Relaxed point defects in TaS2Cl2 (C2/m)

Each is one defect in a periodic cell, named by the atoms that it adds and removes. Nearby atoms may have rearranged, and its site needn't be the most stable one. Unless it was free, the lattice is the bulk crystal's, which may come from another functional.

Cl in place of one S atom (Cl21S19Ta10, charge -4, atomic moments summing to 0.6 μB), loosely relaxed in r2SCAN+rVV10:
50
Lattice="-8.5789 0 6.1872 -6.9671 -5.5424 -6.2715 6.9671 -5.5424 6.2715" pbc="T T T"
S -7.2 -5.543 -4.163
S -9.406 -5.543 -2.175
S -3.176 -5.541 -2.078
Cl -4.286 -8.741 -1.476
Cl -4.282 -2.344 -1.475
S -11.103 -5.543 -1.025
S -5.07 -5.543 -0.911
Ta -9.264 -6.932 -0.108
Ta -3.183 -6.944 -0.053
Ta -9.264 -4.156 -0.109
Ta -3.183 -4.144 -0.051
Ta 0.021 -9.713 0.153
Ta 0.018 -1.371 0.155
Cl -13.41 -5.543 0.486
S -7.327 -5.544 0.635
S -1.354 -5.545 0.89
Cl -8.123 -8.667 1.392
Cl -2.014 -8.693 1.428
Cl -5.082 -7.895 1.368
Cl -5.084 -3.195 1.368
Cl -8.123 -2.42 1.391
Cl -2.013 -2.396 1.431
Cl 1.231 -7.975 1.551
Cl 1.226 -3.112 1.551
S -9.165 -5.544 1.917
S -3.043 -5.547 1.998
S 0.729 -5.543 4.174
S -5.577 -5.54 4.263
Cl -0.464 -8.695 4.689
Cl -3.552 -7.932 4.742
Cl -3.552 -3.155 4.744
Cl -0.462 -2.391 4.689
Cl -6.66 -8.661 4.829
Cl -9.742 -7.892 4.813
Cl -9.743 -3.191 4.816
Cl -6.658 -2.422 4.829
S 5.184 -5.54 5.421
S -7.203 -5.541 5.464
S -1.449 -5.542 5.51
Ta 0.622 -6.913 6.146
Ta 0.623 -4.175 6.145
Ta -5.335 -6.92 6.319
Ta -5.334 -4.165 6.319
S -3.26 -5.544 6.948
S 2.463 -5.546 7.096
Cl -4.209 -8.781 7.66
Cl -4.209 -2.305 7.661
S 0.785 -5.546 8.224
S -5.434 -5.543 8.293
S -1.687 -5.541 10.53

S in place of one Cl atom (Cl39S41Ta20, charge -1), loosely relaxed in r2SCAN+rVV10:
100
Lattice="3.8579 -11.0847 6.2546 -3.8579 -11.0847 -6.2546 11.6881 5.5424 -6.1703" pbc="T T T"
S 8.017 -5.52 -10.383
S 8.408 -11.085 -8.219
S 5.299 -5.537 -8.239
Cl 1.196 -7.894 -7.653
Cl 10.5 -13.374 -7.608
Cl 4.299 -8.763 -7.649
Cl 10.496 -8.759 -7.608
Cl 7.395 -7.851 -7.623
Cl 7.389 -3.223 -7.622
Cl 10.507 -2.314 -7.6
Cl 10.492 2.326 -7.615
S 0.54 -11.097 -7.119
S 6.751 -11.089 -7.068
S 3.64 -5.539 -7.088
S 9.858 -5.534 -7.052
Ta 2.365 -12.51 -6.227
Ta 8.587 -12.507 -6.179
Ta 2.355 -9.668 -6.223
Ta 8.578 -9.668 -6.182
Ta 5.465 -6.962 -6.205
Ta 5.466 -4.115 -6.203
Ta 11.685 -4.115 -6.167
Ta 8.582 -1.418 -6.187
Ta 8.586 1.426 -6.189
S -2.014 -11.084 -5.359
S 1.032 -5.577 -5.351
S 4.197 -11.089 -5.35
S 10.406 -11.089 -5.284
S 7.29 -5.538 -5.315
S 10.407 0.003 -5.298
Cl 3.541 -14.318 -4.787
Cl 0.439 -13.404 -4.802
Cl 6.635 -13.403 -4.762
Cl 0.46 -8.821 -4.802
Cl 6.648 -8.763 -4.76
Cl 3.546 -7.854 -4.782
Cl 3.539 -3.226 -4.778
Cl 6.649 -2.312 -4.757
Cl 9.72 -14.302 -4.738
Cl 9.751 -7.849 -4.743
Cl 9.759 -3.224 -4.736
Cl 9.758 3.228 -4.74
S 5.635 -16.633 -4.166
S 2.546 -11.093 -4.19
S -0.622 -5.534 -4.194
S 5.631 -5.539 -4.166
S 8.738 -11.078 -4.146
S 11.856 -5.539 -4.131
S 8.748 0.004 -4.148
S 2.977 -16.619 -2.037
S -0.177 -11.075 -2.036
S 6.047 -11.086 -2.003
S 12.272 -11.086 -1.971
S 2.934 -5.541 -2.025
S 9.161 -5.547 -1.986
S 6.058 -0.008 -2.011
Cl 1.95 -19.867 -1.479
Cl 5.043 -14.302 -1.4
Cl 1.918 -13.382 -1.432
Cl 8.143 -13.398 -1.389
Cl 1.925 -8.767 -1.426
Cl 8.143 -8.773 -1.394
Cl 5.035 -7.858 -1.414
Cl 11.249 -7.859 -1.373
Cl 5.038 -3.235 -1.416
Cl 11.252 -3.231 -1.369
Cl 1.929 -2.321 -1.428
Cl 8.147 -2.328 -1.4
S 1.278 -16.612 -0.939
S 4.389 -11.084 -0.854
S 1.278 -5.54 -0.873
S 10.618 -11.079 -0.815
S 7.503 -5.547 -0.837
S 13.733 -5.507 -0.78
Ta 0.062 -20.683 0.026
Ta 2.999 -18.07 0.049
Ta 3.088 -15.219 0.013
Ta -0.002 -12.502 -0.002
Ta 6.208 -12.51 0.036
Ta 6.215 -9.664 0.033
Ta 3.105 -6.963 0.012
Ta 3.103 -4.117 0.014
Ta 0.004 -1.4 0.006
Ta 9.327 -6.969 0.052
Ta 9.328 -4.124 0.052
S 1.823 -11.082 0.888
S 8.038 -11.088 0.919
S 4.931 -5.542 0.896
S 11.151 -5.547 0.936
S 1.169 -18.929 1.417
Cl 1.158 -14.306 1.429
Cl 1.183 -7.855 1.443
Cl 1.19 -3.23 1.446
Cl 4.293 -13.4 1.463
Cl 4.288 -8.767 1.451
Cl 10.508 -8.769 1.493
Cl 7.399 -7.863 1.473
S 3.276 -5.542 2.049
S 6.381 -11.085 2.071
S 3.694 -11.064 4.232
